Relaxed structures from a DFT study of the coincidence interface of NiAl(110) with N-terminated wurtzite AlN(000-1)

They can include metastable forms and reference structures, such as a clean host or a free molecule. Learned potentials proposed many of the starting structures, and made any amorphous part.

A slab (Al144N88Ni56, net moment 7.3 μB), relaxed in r2SCAN with the first 38 atoms held:
288
Lattice="0 8.0993 0 -11.4542 0 0 0 0 45.7097" pbc="T T F"
N -7.696 2.584 23.929
N -10.831 3.318 23.908
N -3.549 7.024 23.92
N -6.683 7.758 23.906
N -9.78 0.406 23.983
N -1.452 1.139 24.011
N -4.585 1.871 23.983
N -2.51 4.079 23.95
N -5.62 4.825 23.977
N -8.713 5.543 23.974
N -0.382 6.274 23.957
Al -6.334 1.389 24.52
Al -10.458 5.037 24.523
Al -2.155 5.847 24.452
Al -5.301 6.611 24.522
Al -3.206 0.655 24.577
Al -9.443 2.183 24.553
Al -1.116 2.924 24.602
Al -4.247 3.633 24.644
Al -7.35 4.309 24.617
Al -8.4 7.311 24.622
Al -0.059 8.02 24.652
Ni -6.362 7.704 26.812
Ni -9.267 3.592 26.891
Ni -3.523 7.71 26.927
Al -4.938 1.633 27.047
Ni -6.432 3.643 27.037
Ni -0.684 3.629 27.018
Al -10.707 1.596 27.1
Al -7.822 1.607 27.071
Al -2.098 1.623 27.086
Ni -3.584 3.658 27.089
Al -7.819 5.661 27.107
Al -4.978 5.652 27.121
Ni -9.199 7.661 27.068
Ni -0.631 7.693 27.102
Al -10.674 5.669 27.152
Al -2.094 5.662 27.167
N -10.49 5.128 6.75
N -3.204 0.719 6.788
N -9.448 2.187 6.752
N -4.243 3.657 6.782
N -5.284 6.597 6.787
N -6.326 1.448 6.865
N -1.115 2.925 6.867
N -7.365 4.401 6.869
N -2.161 5.876 6.865
N -8.407 7.346 6.868
N -0.082 8.071 6.867
Al -9.776 0.485 7.212
Al -1.5 1.142 7.221
Al -4.535 1.912 7.18
Al -7.758 2.614 7.208
Al -10.766 3.383 7.154
Al -2.544 4.092 7.216
Al -5.569 4.847 7.182
Al -8.804 5.561 7.206
Al -0.363 6.261 7.202
Al -3.576 7.086 7.184
Al -6.619 7.745 7.216
N -9.785 0.383 9.145
N -1.44 1.138 9.148
N -4.586 1.863 9.14
N -7.69 2.611 9.143
N -10.833 3.341 9.132
N -2.482 4.08 9.146
N -5.627 4.814 9.14
N -8.727 5.554 9.142
N -0.423 6.3 9.139
N -3.525 7.014 9.14
N -6.67 7.772 9.145
Al -3.202 0.682 9.662
Al -6.321 1.428 9.695
Al -9.453 2.161 9.656
Al -1.105 2.898 9.694
Al -4.246 3.628 9.659
Al -7.357 4.368 9.694
Al -10.491 5.1 9.651
Al -2.159 5.843 9.695
Al -5.28 6.573 9.66
Al -8.406 7.31 9.698
Al -0.075 8.048 9.698
N -3.202 0.707 11.587
N -6.328 1.442 11.604
N -9.451 2.179 11.584
N -1.121 2.915 11.604
N -4.243 3.653 11.586
N -7.37 4.388 11.604
N -10.492 5.126 11.581
N -2.16 5.86 11.604
N -5.287 6.599 11.586
N -8.409 7.334 11.605
N -0.079 8.069 11.605
Al -4.578 1.894 12.146
Al -10.826 3.367 12.145
Al -5.619 4.839 12.147
Al -3.541 7.048 12.147
Al -9.787 0.424 12.154
Al -1.46 1.156 12.155
Al -7.708 2.628 12.153
Al -2.5 4.1 12.153
Al -8.75 5.573 12.153
Al -0.413 6.307 12.155
Al -6.66 7.781 12.156
N -9.783 0.401 14.067
N -1.453 1.135 14.068
N -4.575 1.872 14.063
N -7.702 2.607 14.067
N -10.823 3.345 14.062
N -2.494 4.081 14.067
N -5.616 4.818 14.063
N -8.744 5.553 14.066
N -0.41 6.288 14.067
N -3.535 7.027 14.063
N -6.657 7.76 14.068
Al -3.199 0.685 14.624
Al -6.321 1.422 14.621
Al -9.447 2.16 14.626
Al -1.115 2.895 14.622
Al -4.24 3.631 14.623
Al -7.363 4.368 14.619
Al -10.488 5.103 14.627
Al -2.158 5.841 14.623
Al -5.279 6.576 14.625
Al -8.405 7.313 14.623
Al -0.075 8.048 14.623
N -3.203 0.706 16.537
N -6.326 1.443 16.536
N -9.452 2.181 16.539
N -1.12 2.916 16.537
N -4.244 3.652 16.535
N -7.368 4.388 16.533
N -10.493 5.124 16.54
N -2.162 5.862 16.54
N -5.284 6.597 16.54
N -8.41 7.334 16.536
N -0.08 8.069 16.536
Al -9.789 0.419 17.093
Al -1.457 1.156 17.094
Al -4.579 1.892 17.094
Al -7.704 2.63 17.093
Al -10.83 3.366 17.099
Al -2.499 4.102 17.096
Al -5.622 4.836 17.092
Al -8.745 5.573 17.093
Al -0.415 6.312 17.099
Al -3.538 7.048 17.1
Al -6.664 7.783 17.094
N -9.787 0.398 19.004
N -1.452 1.135 19.006
N -4.573 1.872 19.006
N -7.699 2.608 19.007
N -10.825 3.344 19.014
N -2.495 4.082 19.011
N -5.618 4.815 19.003
N -8.739 5.552 19.005
N -0.409 6.291 19.016
N -3.532 7.028 19.018
N -6.661 7.762 19.009
Al -3.195 0.692 19.572
Al -6.318 1.423 19.561
Al -9.446 2.154 19.562
Al -1.12 2.892 19.568
Al -4.243 3.631 19.568
Al -7.362 4.368 19.566
Al -10.482 5.104 19.569
Al -2.153 5.839 19.572
Al -5.283 6.572 19.561
Al -8.412 7.312 19.563
Al -0.076 8.054 19.576
N -3.2 0.717 21.491
N -6.321 1.443 21.473
N -9.449 2.171 21.472
N -1.129 2.911 21.478
N -4.251 3.652 21.482
N -7.364 4.387 21.48
N -10.481 5.123 21.485
N -2.156 5.86 21.492
N -5.291 6.592 21.472
N -8.421 7.332 21.474
N -0.082 8.077 21.493
Al -7.704 2.625 22.02
Al -10.833 3.356 22.013
Al -2.507 4.094 22.039
Al -0.399 6.314 22.039
Al -3.546 7.053 22.012
Al -6.675 7.781 22.006
Al -9.789 0.421 22.061
Al -1.455 1.161 22.077
Al -4.582 1.899 22.053
Al -5.623 4.837 22.055
Al -8.732 5.575 22.052
Al -10.669 3.626 29.04
Al -7.838 3.625 29.043
Al -7.787 7.686 29.039
Al -4.977 7.698 29
Ni -9.238 1.585 29.1
Ni -6.387 1.626 29.096
Ni -3.551 1.632 29.122
Ni -0.672 1.608 29.122
Al -4.981 3.639 29.082
Al -2.1 3.64 29.072
Ni -6.401 5.647 29.144
Ni -9.222 5.657 29.139
Ni -3.562 5.671 29.115
Ni -0.651 5.664 29.118
Al -10.668 7.684 29.086
Al -2.123 7.695 29.055
Al -10.682 1.611 31.111
Al -7.819 1.611 31.109
Al -4.967 1.614 31.116
Al -2.103 1.613 31.116
Ni -9.249 3.634 31.081
Ni -6.399 3.637 31.122
Ni -3.536 3.639 31.116
Ni -0.66 3.636 31.078
Al -10.682 5.661 31.122
Al -7.82 5.662 31.136
Al -4.964 5.665 31.128
Al -2.102 5.665 31.113
Ni -9.239 7.686 31.11
Ni -6.385 7.688 31.072
Ni -3.546 7.692 31.069
Ni -0.669 7.688 31.099
Ni -9.255 1.609 33.121
Ni -6.394 1.619 33.124
Ni -3.529 1.617 33.13
Ni -0.665 1.609 33.127
Al -10.687 3.638 33.122
Al -7.832 3.637 33.135
Al -4.961 3.637 33.14
Al -2.09 3.638 33.128
Ni -9.258 5.669 33.139
Ni -6.391 5.656 33.142
Ni -3.527 5.657 33.13
Ni -0.667 5.666 33.128
Al -10.688 7.688 33.129
Al -7.815 7.689 33.13
Al -4.961 7.687 33.122
Al -2.104 7.686 33.122
Al -10.686 1.613 35.141
Al -7.825 1.612 35.143
Al -4.962 1.612 35.144
Al -2.096 1.612 35.143
Al -10.691 5.662 35.146
Al -4.958 5.663 35.148
Al -2.096 5.663 35.144
Ni -9.259 3.638 35.164
Ni -6.394 3.639 35.173
Ni -3.527 3.635 35.171
Ni -0.664 3.635 35.162
Al -7.825 5.663 35.151
Ni -9.256 7.685 35.168
Ni -6.391 7.686 35.161
Ni -3.529 7.69 35.159
Ni -0.667 7.689 35.165
Ni -9.256 1.61 37.152
Ni -6.393 1.615 37.153
Ni -3.528 1.615 37.154
Ni -0.665 1.611 37.153
Al -10.688 3.637 37.179
Al -7.827 3.637 37.181
Al -4.96 3.638 37.183
Al -2.094 3.638 37.181
Ni -9.258 5.664 37.158
Ni -6.391 5.66 37.158
Ni -3.527 5.661 37.155
Ni -0.666 5.664 37.154
Al -10.689 7.687 37.18
Al -7.823 7.687 37.179
Al -4.96 7.687 37.177
Al -2.099 7.687 37.178
Ni -9.258 3.638 39.095
Ni -6.393 3.638 39.097
Ni -3.527 3.636 39.097
Ni -0.664 3.637 39.095
Ni -9.256 7.687 39.095
Ni -6.391 7.687 39.093
Ni -3.529 7.688 39.093
Ni -0.666 7.688 39.095
Al -10.687 1.612 39.273
Al -7.824 1.612 39.273
Al -4.961 1.612 39.272
Al -2.096 1.612 39.272
Al -10.689 5.663 39.274
Al -7.824 5.663 39.273
Al -4.959 5.663 39.274
Al -2.097 5.663 39.274
